Relaxed crystal structures

Ti3WC4 (R-3m), relaxed in r2SCAN:
{"group": "R-3m", "cell": {"a": 3.059, "c": 30.114}, "sites": [["Ti", "3a", 0, 0, 0], ["Ti", "6c", 0, 0, 0.2506], ["W", "3b", 0, 0, 0.5], ["C", "6c", 0, 0, 0.125], ["C", "6c", 0, 0, 0.375]]}
